Relaxed surfaces of AlTiN2 (P4/mmm)

Miller indices refer to the conventional cell with roughly a = 2.9 Å, c = 4.3 Å. A slab's termination, or an adsorbate's site, needn't be the most stable one. Unless it was free, the lattice is the bulk crystal's, which may come from another functional.

A (001) slab (2 Al, 4 N and 2 Ti atoms), relaxed in r2SCAN with the first 4 atoms held:
8
Lattice="2.927 0 0 0 2.927 0 0 0 21.0066" pbc="T T F"
N 1.464 1.464 6.046
Al 0 0 6.158
N 0 0 8.202
Ti 1.464 1.464 8.202
Al 0 0 10.282
N 1.464 1.464 10.3
Ti 1.464 1.464 12.315
N 0 0 12.372

A (001) slab with F added as an adsorbate (8 Al, 1 F, 16 N and 8 Ti atoms), relaxed in r2SCAN with the first 16 atoms held:
33
Lattice="5.854 0 0 0 5.854 0 0 0 21.0066" pbc="T T F"
N 0 0 6.126
N 2.927 0 6.126
N 0 2.927 6.126
N 2.927 2.927 6.126
Ti 1.464 1.464 6.182
Ti 4.391 1.464 6.182
Ti 1.464 4.391 6.182
Ti 4.391 4.391 6.182
Al 0 0 8.202
Al 2.927 0 8.202
N 1.464 1.464 8.202
N 4.391 1.464 8.202
Al 0 2.927 8.202
Al 2.927 2.927 8.202
N 1.464 4.391 8.202
N 4.391 4.391 8.202
N 0 0 10.194
N 2.927 0 10.3
Ti 1.433 1.433 10.326
Ti 4.421 1.433 10.325
N 0 2.927 10.3
N 2.927 2.927 10.262
Ti 1.433 4.421 10.325
Ti 4.421 4.421 10.325
Al 2.927 2.927 12.339
Al 2.926 0 12.358
N 1.479 1.479 12.406
N 4.375 1.479 12.407
Al 0 2.926 12.358
N 1.479 4.375 12.407
N 4.376 4.376 12.407
Al 5.852 5.852 12.846
F 0.002 0.002 14.512

A (001) slab with F added as an adsorbate (8 Al, 1 F, 16 N and 8 Ti atoms), relaxed in r2SCAN with the first 16 atoms held:
33
Lattice="5.854 0 0 0 5.854 0 0 0 21.0066" pbc="T T F"
N 1.464 1.464 6.046
N 4.391 1.464 6.046
N 1.464 4.391 6.046
N 4.391 4.391 6.046
Al 0 0 6.158
Al 2.927 0 6.158
Al 0 2.927 6.158
Al 2.927 2.927 6.158
N 0 0 8.202
N 2.927 0 8.202
Ti 1.464 1.464 8.202
Ti 4.391 1.464 8.202
N 0 2.927 8.202
N 2.927 2.927 8.202
Ti 1.464 4.391 8.202
Ti 4.391 4.391 8.202
Al 0.029 0.029 10.298
Al 2.899 0.029 10.298
N 1.464 1.464 10.3
N 4.391 1.463 10.293
Al 0.029 2.899 10.298
Al 2.899 2.899 10.298
N 1.463 4.391 10.293
N 4.39 4.39 10.288
Ti 4.391 1.464 12.307
N 2.93 2.93 12.324
N 5.851 2.931 12.324
Ti 1.464 4.391 12.307
Ti 4.391 4.391 12.255
N 2.931 5.851 12.324
N 5.851 5.851 12.325
Ti 1.464 1.464 12.641
F 1.466 1.466 14.451

A (001) slab (4 Al, 8 N and 4 Ti atoms), relaxed in r2SCAN with the first 8 atoms held:
16
Lattice="2.927 0 0 0 2.927 0 0 0 29.4154" pbc="T T F"
Al 0 0 11.554
N 1.464 1.464 11.554
N 0 0 13.657
Ti 1.464 1.464 13.657
Al 0 0 15.759
N 1.464 1.464 15.759
N 0 0 17.861
Ti 1.464 1.464 17.861
N 1.464 1.464 7.289
Al 0 0 7.4
N 0 0 9.449
Ti 1.464 1.464 9.451
Al 0 0 19.946
N 1.464 1.464 19.962
N 0 0 22.033
Ti 1.464 1.464 21.987

A (110) slab (7 Al, 14 N and 7 Ti atoms), relaxed in r2SCAN:
28
Lattice="4.1394 0 0 0 4.2044 0 0 0 27.1183" pbc="T T F"
N 0 2.102 7.225
Al 0 0 7.449
N 2.07 0 7.436
Ti 2.07 2.102 7.448
Al 2.07 0 9.436
N 2.07 2.102 9.397
N 0 0 9.456
Ti 0 2.102 9.46
Al 0 0 11.505
N 2.07 0 11.495
N 0 2.102 11.514
Ti 2.07 2.102 11.451
N 0 0 13.559
Al 2.07 0 13.559
Ti 0 2.102 13.559
N 2.07 2.102 13.559
Al 0 0 15.613
N 2.07 0 15.624
N 0 2.102 15.604
Ti 2.07 2.102 15.668
N 0 0 17.662
Al 2.07 0 17.682
Ti 0 2.102 17.658
N 2.07 2.102 17.721
Al 0 0 19.669
N 2.07 0 19.682
Ti 2.07 2.102 19.671
N 0 2.102 19.893
